Relaxed structures from a DFT study of these cases:
- an O vacancy near the interface of amorphous Al2O3 on amorphous InGa3Zn2O8
- an O vacancy with added NH near the interface of amorphous Al2O3 on amorphous InGa3Zn2O8

They can include metastable forms and reference structures, such as a clean host or a free molecule. Learned potentials proposed many of the starting structures, and made any amorphous part.

A periodic cell (Al52Ga30HIn10NO157Zn20, charge +2), relaxed in HSE06:
271
Lattice="11 0 0 0 11 0 0 0 25.3497" pbc="T T T"
Ga 8.367 3.945 0.232
O 7.875 9.394 0.21
O 0.276 9.922 0.272
In 2.533 3.924 0.423
O 5.592 7.212 0.635
Zn 7.545 0.334 0.709
Zn 3.596 0.703 0.69
Ga 9.588 9.108 0.92
Ga 5.545 5.264 0.952
Ga 3.453 7.362 0.982
O 3.692 5.491 1.125
O 8.957 5.504 1.131
O 5.811 3.218 1.208
In 10.988 6.212 1.24
O 1.525 7.739 1.172
O 8.992 2.871 1.605
O 0.352 1.012 1.746
O 2.986 2.328 1.674
Zn 10.939 2.898 1.671
O 3.296 10.121 1.729
Zn 1.447 9.722 1.878
O 8.982 10.565 2.135
O 6.284 0.386 2.199
O 0.764 4.499 2.333
O 9.876 7.817 2.31
Ga 6.052 2.129 2.627
Zn 8.305 6.435 2.749
O 5.999 5.553 2.778
O 3.952 7.832 2.751
Ga 10.284 0.41 3.132
O 7.251 8.029 3.062
Zn 8.692 3.697 3.277
Ga 5.628 7.321 3.343
Ga 3.871 9.895 3.437
Ga 2.839 2.05 3.456
In 7.292 10.031 3.456
O 0.376 9.865 3.574
O 4.658 2.585 3.861
Zn 4.78 4.618 3.902
O 0.945 6.75 3.875
Ga 10.716 8.109 3.935
O 7.28 2.489 3.955
O 2.907 0.384 4.119
Ga 1.267 4.844 4.07
O 9.999 1.862 4.282
O 8.702 5.27 4.298
Zn 2.797 7.16 4.272
O 5.432 9.76 4.38
O 1.766 2.979 4.576
O 3.106 5.24 4.68
O 8.612 10.71 4.941
O 2.963 8.932 4.998
Zn 1.62 10.369 5.065
Ga 8.302 1.553 5.215
O 5.168 7.229 5.16
Ga 5.472 2.491 5.565
O 5.896 4.295 5.627
O 10.035 8.056 5.606
Zn 10.706 2.929 5.839
O 0.517 4.721 5.808
Ga 4.614 8.857 5.945
O 6.639 1.2 6.13
In 7.804 5.002 6.18
Zn 4.801 5.884 6.429
O 8.752 2.888 6.517
In 2.439 3.901 6.508
Zn 10.736 6.366 6.529
O 4.037 2.469 6.744
In 9.089 9.59 6.665
O 0.632 10.345 6.663
O 4.527 10.436 6.977
O 7.076 9.189 7.205
Ga 6.293 10.833 7.349
O 0.949 2.507 7.429
O 1.318 7.076 7.435
O 9.167 5.799 7.455
Zn 1.551 0.66 7.681
O 6.311 6.009 7.679
Ga 0.897 8.789 7.693
O 3.629 5.102 7.766
O 4.218 8.029 7.762
O 8.839 0.256 8.078
Ga 4.427 1.921 8.446
O 10.152 8.868 8.377
In 8.007 2.197 8.482
Ga 3.861 9.768 8.645
O 6.096 1.15 8.701
Zn 2.831 6.722 8.666
In 6.169 7.842 8.737
O 3.127 0.73 8.857
Ga 5.425 4.831 8.941
O 2.056 9.458 8.909
O 7.098 3.971 9.081
Zn 8.789 5.041 9.137
Ga 0.335 2.716 9.186
O 9.632 3.225 9.567
O 5.447 9.678 9.642
O 0.234 0.873 9.671
O 4.46 3.291 9.671
Ga 9.526 7.933 9.769
Ga 9.577 10.97 9.785
O 1.545 3.931 9.851
O 4.91 6.291 10.015
O 7.779 7.483 9.966
Zn 1.882 0 10.297
O 9.994 6.25 10.399
Zn 6.279 0.224 10.554
O 8.204 1.029 10.55
O 2.073 6.858 10.637
Ga 3.018 3.291 10.798
O 9.822 9.452 10.926
In 0.693 5.358 11.204
O 2.919 9.783 11.332
O 2.414 1.689 11.495
Zn 8.209 6.38 11.528
In 9.129 2.611 11.714
Ga 4.389 6.253 11.751
Ga 2.19 8.244 11.863
O 3.398 4.638 12.038
O 5.296 0.97 12.07
O 10.976 3.52 12.133
O 8.143 4.51 12.133
Zn 3.652 0.115 12.501
O 6.124 6.44 12.608
O 10.314 0.977 12.743
Ga 9.88 9.032 12.744
Ga 1.079 1.448 12.803
O 3.591 7.489 12.909
O 8.493 7.774 12.922
O 0.622 8.276 12.98
Al 6.905 4.939 13.25
O 0.571 5.64 13.315
O 7.981 1.818 13.434
Ga 6.165 1.874 13.368
O 5.742 3.664 13.492
O 1.986 0.005 13.557
Ga 6.793 8.121 13.608
Zn 3.842 4.015 13.768
O 6.569 9.911 13.784
Al 0.349 4.004 13.88
O 1.573 2.725 14.007
Ga 9.224 0.711 14.326
H 8.916 3.157 14.299
Al 0.669 7.05 14.299
O 9.664 9.897 14.356
Al 3.765 7.536 14.734
N 9.79 3.386 14.775
O 7.434 5.624 14.807
O 4.185 5.712 14.997
O 5.568 1.371 15.106
O 5.749 7.601 15.116
O 3.409 9.291 15.128
O 2.115 6.894 15.236
Al 2.035 10.461 15.2
Al 6.452 10.79 15.284
O 10.198 2.104 15.446
O 10.288 7.234 15.36
O 3.434 3.429 15.597
O 1.041 4.338 15.716
Al 1.809 2.645 15.814
Al 5.801 5.832 15.758
Al 8.691 6.503 15.803
O 8.052 0.303 15.897
Al 2.6 5.26 15.882
Al 9.947 8.969 15.915
O 0.643 9.675 16.045
O 2.25 0.976 16.089
O 8.253 8.232 16.108
Al 4.908 2.658 16.223
O 5.82 4.159 16.53
O 5.753 9.799 16.532
Al 9.599 3.498 16.621
Al 6.603 8.245 16.827
Al 4.103 9.326 16.784
O 8.947 5.133 16.918
O 8 2.804 17.097
O 4.181 7.622 17.1
O 6.757 6.389 17.219
Al 7.982 1.097 17.504
Al 7.292 4.417 17.462
O 2.684 5.346 17.628
O 2.895 10.182 17.596
O 4.394 1.895 17.683
O 1.607 2.64 17.762
Al 1.156 9.614 17.79
Al 2.75 0.997 17.95
O 10.321 3.412 18.231
Al 2.973 7.006 18.213
O 1.488 7.94 18.224
O 10.297 9.101 18.157
O 6.597 0.536 18.395
O 9.499 0.797 18.387
Al 1.371 4.378 18.413
O 6.956 8.532 18.537
O 1.001 0.246 18.592
Al 0.029 1.816 18.624
O 0.189 5.681 18.552
Al 9.547 5.056 19.042
Al 7.35 6.842 19.014
Al 10.862 7.41 18.97
O 7.603 4.797 19.147
O 9.102 6.847 19.091
Al 5.225 1.497 19.249
Al 9.587 10.272 19.353
O 4.739 9.347 19.587
Al 6.458 9.98 19.572
O 3.456 0.908 19.687
O 3.549 6.796 19.833
O 6.055 2.884 20.144
O 1.999 4.282 20.119
O 6.04 6.432 20.133
O 8.114 10.208 20.245
O 0.601 1.929 20.285
Al 1.121 0.166 20.502
Al 6.211 4.679 20.584
Al 4.98 7.845 20.614
O 2.174 9.726 20.584
O 5.766 0.44 20.675
O 9.908 4.689 20.725
O 0.313 7.443 20.679
Al 3.856 10.432 20.709
O 10.568 10.357 20.777
Al 3.058 5.516 20.911
Al 1.428 3.051 21.297
O 4.468 4.575 21.415
O 6.397 8.757 21.35
Al 6.677 1.79 21.507
Al 0.173 5.818 21.612
Al 1.823 8.164 21.556
O 3.711 8.283 21.874
Al 7.755 9.655 21.895
O 8.348 2.374 21.967
O 1.928 6.289 22.002
O 7.276 4.888 22.051
Al 8.946 4.218 22.169
O 1.123 0.423 22.283
O 2.792 2.452 22.281
O 0.561 4.032 22.429
O 3.996 10.942 22.502
Al 10.734 10.213 22.605
Al 4.24 3.372 22.691
O 9.209 9.083 22.715
O 7.215 0.159 22.839
O 9.873 6.038 22.797
O 5.721 2.438 22.863
O 0.909 8.849 23.036
Al 2.581 0.832 23.074
O 5.105 6.457 23.302
Al 6.655 5.799 23.447
Al 8.566 1.44 23.483
Al 4.298 7.956 23.482
Al 5.476 10.865 23.514
Al 9.343 7.498 23.551
O 10.046 0.515 23.868
O 9.334 3.74 23.94
O 7.659 7.158 23.997
Al 0.097 3.987 24.093
O 5.521 9.174 24.05
O 4.129 3.503 24.438
O 2.977 8.064 24.631
O 2.157 0.567 24.717
Al 5.775 2.606 24.793
O 6.702 4.628 24.83
Al 1.137 8.417 24.784
O 5.185 0.877 24.92
O 7.589 1.942 24.879
O 0.976 5.177 25.019
O 10.353 7.73 24.985
Al 6.668 8.232 25.037
O 0.579 2.615 25.08
Al 0.451 0.777 25.237

A periodic cell (Al52Ga30HIn10NO157Zn20, charge +1, net moment 1 μB), relaxed in HSE06:
271
Lattice="11 0 0 0 11 0 0 0 25.3497" pbc="T T T"
Ga 8.37 3.955 0.238
O 7.876 9.37 0.222
O 0.282 9.902 0.27
In 2.526 3.907 0.414
Zn 7.55 0.315 0.71
Zn 3.604 0.697 0.693
O 5.593 7.191 0.666
Ga 9.589 9.09 0.931
Ga 5.54 5.239 0.952
Ga 3.452 7.34 0.978
O 3.686 5.47 1.124
O 5.806 3.198 1.208
O 8.955 5.504 1.159
In 10.989 6.194 1.24
O 1.523 7.719 1.173
O 8.984 2.876 1.611
O 0.345 1.005 1.734
O 2.986 2.32 1.677
Zn 10.929 2.889 1.667
O 3.294 10.12 1.732
Zn 1.451 9.7 1.878
O 8.987 10.551 2.14
O 6.291 0.371 2.199
O 0.769 4.487 2.331
O 9.886 7.807 2.326
Ga 6.061 2.114 2.628
O 3.946 7.827 2.741
O 6.002 5.534 2.776
Zn 8.318 6.432 2.789
Ga 10.294 0.397 3.133
O 7.251 8.025 3.062
Zn 8.686 3.705 3.287
Ga 5.625 7.308 3.312
Ga 3.866 9.895 3.441
Ga 2.848 2.048 3.461
In 7.298 10.024 3.473
O 0.387 9.857 3.577
O 7.293 2.472 3.949
O 4.67 2.571 3.867
Zn 4.793 4.603 3.908
O 0.963 6.742 3.871
Ga 10.732 8.098 3.951
O 2.898 0.381 4.121
Ga 1.279 4.838 4.072
O 10.02 1.85 4.277
O 8.695 5.262 4.331
Zn 2.815 7.153 4.279
O 5.431 9.771 4.38
O 1.774 2.976 4.578
O 3.118 5.23 4.673
O 8.63 10.699 4.948
O 2.961 8.935 4.994
O 5.15 7.237 5.13
Zn 1.619 10.375 5.087
Ga 8.322 1.545 5.213
Ga 5.488 2.488 5.576
O 5.913 4.291 5.627
O 10.055 8.044 5.622
O 0.533 4.721 5.813
Zn 10.716 2.927 5.851
Ga 4.614 8.863 5.942
O 6.659 1.197 6.129
In 7.813 4.984 6.243
Zn 4.811 5.892 6.4
O 8.78 2.868 6.51
In 2.446 3.882 6.519
Zn 10.758 6.359 6.571
In 9.128 9.598 6.69
O 0.62 10.329 6.676
O 4.058 2.466 6.754
O 4.54 10.453 6.965
O 7.103 9.204 7.207
Ga 6.304 10.836 7.349
O 0.955 2.502 7.441
O 9.197 5.775 7.492
O 1.356 7.064 7.468
O 3.653 5.097 7.738
O 6.309 6.062 7.652
O 4.224 8.055 7.741
Ga 0.913 8.773 7.719
Zn 1.51 0.64 7.751
O 8.884 0.254 8.114
O 10.169 8.829 8.384
Ga 4.455 1.928 8.462
In 8.032 2.189 8.493
Ga 3.869 9.792 8.634
O 6.12 1.142 8.71
Zn 2.894 6.728 8.688
In 6.182 7.861 8.74
O 3.151 0.741 8.869
O 7.088 3.985 8.905
Ga 5.413 4.849 8.898
O 2.062 9.506 8.903
Ga 0.333 2.754 9.203
Zn 8.799 5.043 9.193
O 9.621 3.228 9.566
O 5.451 9.68 9.633
O 0.27 0.898 9.684
O 4.48 3.31 9.672
Ga 9.604 0.011 9.837
O 1.55 3.975 9.827
Ga 9.531 7.95 9.805
O 4.821 6.304 9.957
O 7.786 7.483 9.97
Zn 1.928 0.037 10.338
O 10.02 6.278 10.438
Zn 6.318 0.202 10.566
O 8.224 1.05 10.586
O 2.114 6.926 10.699
Ga 3.022 3.333 10.778
O 9.854 9.478 10.947
In 0.749 5.418 11.242
O 2.906 9.787 11.373
O 2.454 1.73 11.495
Zn 8.229 6.384 11.568
Ga 4.275 6.306 11.711
In 9.105 2.659 11.801
O 7.956 4.486 11.916
O 3.287 4.692 12.02
Ga 2.152 8.285 11.983
O 5.371 0.875 12.103
O 10.938 3.637 12.096
Zn 3.724 0.07 12.542
O 6.048 6.474 12.5
O 10.376 1.105 12.803
Ga 1.147 1.49 12.814
Ga 9.861 9.073 12.777
O 8.505 7.789 12.916
O 3.555 7.497 12.968
Al 6.704 4.869 13.067
O 0.602 8.313 13.109
O 5.553 3.56 13.236
Ga 6.22 1.857 13.378
O 0.626 5.712 13.371
O 8.043 1.877 13.531
O 2.036 0.046 13.568
Ga 6.787 8.061 13.589
Zn 3.705 3.924 13.74
Al 0.267 4.076 13.848
O 6.583 9.856 13.795
O 1.541 2.826 13.985
O 9.707 10.012 14.332
H 8.721 4.414 14.417
Al 0.65 7.064 14.449
Ga 9.434 0.917 14.503
N 9.594 3.927 14.637
O 7.236 5.35 14.629
Al 3.763 7.464 14.789
O 4.189 5.652 15.001
O 5.605 1.371 15.111
O 5.777 7.557 15.109
O 3.376 9.244 15.14
Al 2.05 10.467 15.203
O 2.128 6.826 15.328
Al 6.528 10.79 15.263
O 3.343 3.387 15.611
Al 5.869 5.728 15.648
O 10.36 7.327 15.632
O 10.624 1.842 15.825
Al 1.574 2.517 15.826
O 0.944 4.292 15.834
O 8.125 0.285 15.91
Al 2.599 5.141 15.899
Al 9.952 9.11 15.859
O 2.372 0.952 16.082
O 0.659 9.733 16.082
Al 4.849 2.639 16.216
O 8.303 8.401 16.228
Al 9.796 3.364 16.431
O 5.758 9.817 16.499
O 5.818 4.106 16.573
Al 8.934 6.749 16.638
Al 6.577 8.242 16.751
Al 4.114 9.329 16.759
O 9.047 5 16.892
O 8.13 2.728 17.029
O 6.936 6.383 17.078
O 4.252 7.623 17.098
Al 7.391 4.293 17.342
Al 8.048 1.061 17.505
O 2.715 5.291 17.644
O 4.431 1.874 17.704
O 2.949 10.167 17.65
O 1.654 2.568 17.795
Al 1.202 9.61 17.816
Al 2.79 0.997 17.952
O 10.4 3.391 18.205
Al 3.032 6.958 18.175
O 1.564 7.918 18.196
O 10.398 9.104 18.277
O 6.635 0.51 18.38
Al 1.358 4.313 18.367
O 9.492 0.755 18.485
O 6.862 8.456 18.508
O 1.036 0.222 18.62
Al 0.047 1.766 18.57
O 0.231 5.674 18.566
O 9.103 6.848 18.561
Al 9.587 4.953 18.884
Al 7.294 6.757 18.906
Al 10.954 7.413 18.905
O 7.61 4.8 19.049
Al 5.257 1.484 19.253
Al 9.596 10.232 19.412
Al 6.468 9.987 19.474
O 3.503 0.895 19.713
O 4.785 9.335 19.668
O 3.579 6.775 19.816
O 6.086 2.88 20.139
O 1.985 4.241 20.101
O 6.058 6.398 20.106
O 8.091 10.014 20.234
O 0.577 1.903 20.278
Al 1.094 0.158 20.517
Al 6.218 4.659 20.562
O 9.815 4.793 20.639
O 0.234 7.465 20.644
O 2.155 9.71 20.591
O 5.849 0.433 20.669
Al 5.003 7.814 20.651
Al 3.838 10.413 20.715
O 10.535 10.379 20.846
Al 3.04 5.486 20.858
Al 1.398 3.032 21.278
O 4.461 4.567 21.399
Al 6.694 1.797 21.506
Al 0.114 5.831 21.53
Al 1.799 8.146 21.547
O 6.366 8.609 21.55
O 1.872 6.261 21.922
O 3.677 8.234 21.884
Al 7.72 9.58 21.916
O 8.365 2.362 21.982
O 7.274 4.873 22.041
Al 8.97 4.234 22.154
O 1.134 0.403 22.304
O 2.761 2.472 22.301
O 0.43 3.991 22.365
O 4.006 10.937 22.496
Al 10.726 10.197 22.637
Al 4.235 3.373 22.684
O 9.198 9.063 22.746
O 9.857 6.04 22.767
O 7.223 0.118 22.855
O 5.722 2.438 22.854
O 0.897 8.816 23.038
Al 2.591 0.835 23.078
O 5.09 6.42 23.348
Al 6.652 5.78 23.443
Al 8.553 1.392 23.482
Al 4.301 7.937 23.482
Al 5.481 10.836 23.52
Al 9.333 7.478 23.565
O 10.047 0.498 23.887
O 9.32 3.781 23.955
O 7.657 7.123 24.03
Al 0.084 3.979 24.07
O 5.49 9.162 24.111
O 4.128 3.492 24.434
O 2.972 8.036 24.629
O 2.165 0.565 24.722
Al 5.782 2.596 24.786
O 6.697 4.604 24.831
Al 1.136 8.39 24.785
O 5.182 0.871 24.91
O 7.593 1.917 24.877
O 0.977 5.165 24.994
O 10.352 7.704 24.995
O 0.575 2.61 25.064
Al 6.662 8.209 25.057
Al 0.455 0.767 25.235

A periodic cell (Al52Ga30HIn10NO157Zn20), relaxed in HSE06:
271
Lattice="11 0 0 0 11 0 0 0 25.3497" pbc="T T T"
Ga 8.376 3.922 0.227
O 7.872 9.362 0.225
O 0.281 9.897 0.268
In 2.536 3.902 0.39
Zn 7.529 0.304 0.696
Zn 3.598 0.7 0.676
O 5.64 7.182 0.73
Ga 5.553 5.239 0.949
Ga 9.587 9.085 0.924
Ga 3.419 7.322 0.997
O 3.693 5.462 1.127
O 5.79 3.193 1.201
O 8.934 5.482 1.163
In 10.962 6.186 1.24
O 1.503 7.712 1.188
O 8.991 2.857 1.612
O 0.345 0.994 1.728
O 2.972 2.324 1.673
Zn 10.941 2.884 1.659
O 3.277 10.139 1.739
Zn 1.437 9.706 1.88
O 8.976 10.544 2.138
O 6.282 0.368 2.196
O 9.868 7.799 2.326
O 0.723 4.495 2.357
Ga 6.048 2.111 2.619
O 3.925 7.83 2.742
O 5.993 5.517 2.789
Zn 8.301 6.421 2.787
Ga 10.281 0.398 3.12
O 7.245 8.013 3.113
Zn 8.688 3.695 3.28
Ga 5.608 7.299 3.287
Ga 3.842 9.911 3.447
Ga 2.824 2.05 3.454
In 7.282 10.018 3.467
O 0.365 9.852 3.577
O 7.275 2.471 3.945
O 4.652 2.563 3.861
Zn 4.763 4.593 3.896
O 0.951 6.752 3.902
Ga 10.707 8.097 3.953
O 2.862 0.39 4.128
Ga 1.253 4.848 4.084
O 10.003 1.844 4.275
O 8.693 5.25 4.329
Zn 2.807 7.161 4.297
O 5.409 9.796 4.381
O 1.754 2.981 4.575
O 3.1 5.228 4.671
O 8.604 10.699 4.947
O 2.94 8.954 4.993
O 5.11 7.251 5.116
Zn 1.585 10.378 5.094
Ga 8.302 1.541 5.207
Ga 5.477 2.487 5.566
O 5.903 4.29 5.622
O 10.001 8.028 5.613
Zn 10.704 2.914 5.845
O 0.512 4.715 5.825
Ga 4.596 8.886 5.937
O 6.644 1.203 6.14
In 7.804 4.989 6.234
Zn 4.798 5.888 6.373
O 8.761 2.869 6.5
In 2.426 3.872 6.516
Zn 10.719 6.354 6.573
O 4.045 2.473 6.742
In 9.095 9.594 6.682
O 0.549 10.318 6.662
O 4.51 10.481 6.96
O 7.061 9.209 7.183
O 0.938 2.478 7.43
O 1.327 7.076 7.433
Ga 6.276 10.845 7.37
O 9.172 5.755 7.51
O 6.289 6.073 7.636
O 3.636 5.104 7.714
O 4.18 8.086 7.734
Ga 0.858 8.769 7.723
Zn 1.459 0.601 7.779
O 8.841 0.256 8.11
O 10.113 8.814 8.389
Ga 4.432 1.946 8.453
In 8.008 2.212 8.472
Ga 3.826 9.828 8.629
O 6.103 1.175 8.712
Zn 2.868 6.728 8.658
In 6.131 7.881 8.712
O 3.13 0.771 8.885
O 7.063 4.004 8.949
Ga 5.388 4.865 8.886
O 2.004 9.577 8.864
Ga 0.312 2.751 9.187
Zn 8.768 5.054 9.244
O 9.597 3.215 9.532
O 5.432 9.727 9.589
O 0.246 0.899 9.674
O 4.45 3.327 9.659
Ga 9.58 0.01 9.818
O 1.544 3.972 9.793
Ga 9.476 7.961 9.838
O 4.786 6.33 9.922
O 7.707 7.586 9.992
Zn 1.916 0.089 10.373
O 9.915 6.282 10.43
Zn 6.282 0.227 10.567
O 8.203 1.036 10.597
O 2.008 6.949 10.551
Ga 2.999 3.33 10.782
O 9.859 9.502 10.939
In 0.675 5.441 11.119
O 2.947 9.804 11.318
O 2.419 1.749 11.527
Zn 7.866 6.526 11.616
Ga 4.387 6.204 11.715
In 9.084 2.609 11.795
Ga 2.214 8.257 11.844
O 10.919 3.614 11.987
O 8.091 4.483 12.025
O 3.357 4.64 12.026
O 5.359 0.899 12.124
O 6.059 6.142 12.44
Zn 3.73 0.051 12.561
Ga 9.94 9.137 12.773
O 10.387 1.102 12.85
Ga 1.154 1.516 12.889
O 3.581 7.456 12.866
O 8.489 7.921 12.932
O 0.669 8.337 12.983
Al 6.837 4.765 13.188
O 0.772 5.692 13.239
Ga 6.266 1.717 13.481
O 5.694 3.489 13.47
O 2.047 0.049 13.568
O 8.086 1.913 13.608
Al 0.203 4.104 13.668
Zn 3.842 4.001 13.768
O 6.657 10.214 13.976
O 1.431 2.9 14.057
Ga 7.249 8.524 14.162
H 8.94 3.767 14.264
Al 0.746 7.079 14.276
O 9.72 10.002 14.374
Ga 9.449 0.916 14.588
N 9.716 4.255 14.696
O 7.378 5.555 14.725
Al 3.82 7.49 14.689
O 4.245 5.698 14.993
O 5.789 7.647 15.073
O 3.417 9.255 15.077
O 5.601 1.424 15.24
O 2.155 6.826 15.249
O 10.267 7.224 15.245
Al 2.059 10.449 15.205
Al 9.054 5.872 15.36
O 3.337 3.441 15.592
Al 6.541 10.94 15.55
Al 5.868 5.852 15.733
O 10.602 1.911 15.865
Al 1.525 2.546 15.876
Al 2.635 5.182 15.942
O 8.149 8.451 15.893
Al 9.921 8.953 15.885
O 8.188 0.365 16.039
O 0.675 9.604 16.014
O 2.324 0.967 16.052
Al 4.849 2.733 16.239
O 0.994 4.307 16.188
Al 9.877 3.5 16.472
O 5.861 4.164 16.532
O 5.756 9.809 16.614
Al 4.108 9.308 16.726
Al 6.622 8.218 16.831
O 8.169 2.858 17.032
O 9.02 5.162 16.99
O 4.203 7.632 17.106
O 6.738 6.413 17.227
Al 7.387 4.413 17.404
Al 8.11 1.217 17.581
O 2.92 10.171 17.569
O 4.403 1.94 17.705
O 2.773 5.346 17.68
O 1.658 2.515 17.842
Al 1.167 9.596 17.761
Al 2.779 0.999 17.93
O 10.273 9.088 18.119
O 10.422 3.441 18.247
Al 1.298 4.356 18.224
Al 2.999 7.01 18.218
O 1.507 7.95 18.242
O 6.65 0.611 18.361
O 7.024 8.552 18.517
O 1 0.173 18.611
O 9.504 0.819 18.567
Al 0.067 1.797 18.606
O 0.215 5.727 18.561
Al 9.578 5.056 18.976
Al 7.374 6.826 18.969
Al 10.861 7.415 18.97
O 7.599 4.785 19.121
O 9.111 6.852 19.148
Al 5.236 1.534 19.243
Al 6.501 10.06 19.434
Al 9.581 10.226 19.375
O 3.512 0.875 19.674
O 4.848 9.341 19.67
O 3.564 6.832 19.852
O 6.061 2.904 20.148
O 1.966 4.268 20.053
O 6.07 6.448 20.122
O 0.607 1.862 20.304
O 8.088 10.106 20.268
Al 1.111 0.113 20.5
Al 6.244 4.699 20.538
O 2.219 9.707 20.607
O 5.836 0.459 20.652
O 9.898 4.684 20.696
O 0.324 7.458 20.682
Al 5.026 7.832 20.678
Al 3.887 10.429 20.706
Al 3.036 5.482 20.826
O 10.569 10.28 20.795
Al 1.426 3.051 21.233
O 4.469 4.592 21.394
Al 6.68 1.821 21.495
Al 1.85 8.122 21.549
Al 0.17 5.803 21.55
O 6.37 8.604 21.629
O 3.712 8.233 21.92
Al 7.727 9.582 21.921
O 8.352 2.348 21.985
O 7.283 4.876 22.044
O 1.927 6.238 21.965
O 2.791 2.439 22.246
Al 8.966 4.214 22.152
O 1.128 0.355 22.297
O 0.543 3.988 22.404
O 4.027 10.935 22.499
Al 10.742 10.155 22.608
Al 4.234 3.378 22.658
O 9.209 9.052 22.741
O 9.897 6.023 22.78
O 7.218 0.101 22.88
O 5.725 2.451 22.855
Al 2.588 0.821 23.048
O 0.915 8.794 23.048
Al 6.666 5.769 23.449
O 5.101 6.406 23.444
Al 8.545 1.367 23.474
Al 4.308 7.923 23.513
Al 5.484 10.81 23.535
Al 9.348 7.463 23.55
O 10.046 0.483 23.876
O 9.336 3.77 23.946
O 7.676 7.107 24.038
Al 0.099 3.98 24.067
O 5.476 9.152 24.166
O 4.119 3.483 24.415
O 2.166 0.573 24.702
O 2.971 8.023 24.657
Al 5.78 2.599 24.77
O 6.705 4.582 24.83
Al 1.133 8.379 24.788
O 5.194 0.868 24.915
O 7.6 1.919 24.876
O 0.974 5.16 25.021
O 10.346 7.699 24.999
O 0.574 2.607 25.071
Al 6.67 8.185 25.063
Al 0.451 0.761 25.213
